Relaxed structures from a DFT study of gaseous GaCl2(NH3); name: amminedichlorogallium

They can include metastable forms and fragments. An ion may have rearranged or come apart. Learned potentials proposed many of the starting structures.

The neutral form of GaCl2(NH3) (2 Cl, 1 Ga, 3 H and 1 N atoms, doublet), relaxed in ωB97X-D3(BJ):
7
pbc="F F F"
Ga -0.034 -1.044 -0.882
Cl 2.157 -1.068 -0.709
Cl -0.804 0.401 -2.347
N -0.313 0.249 0.792
H -1.282 0.52 0.925
H 0.223 1.083 0.567
H 0.052 -0.141 1.654

The cation of GaCl2(NH3) (2 Cl, 1 Ga, 3 H and 1 N atoms, charge +1, singlet), relaxed in ωB97X-D3(BJ):
7
pbc="F F F"
Ga 0.31 -0.38 -0.997
Cl 2.045 -1.487 -0.821
Cl -1.029 0.247 -2.44
N -0.255 0.304 0.811
H -1.27 0.392 0.882
H 0.133 1.231 1
H 0.065 -0.307 1.564

The anion of GaCl2(NH3) (2 Cl, 1 Ga, 3 H and 1 N atoms, charge -1, singlet), relaxed in ωB97X-D3(BJ):
7
pbc="F F F"
Ga 0.435 2.144 -1.987
Cl 0.378 2.223 0.383
Cl -0.348 -0.076 -2.271
N -0.321 -1.22 1.151
H 0.614 -1.611 1.215
H -0.548 -1.233 0.159
H -0.21 -0.228 1.35
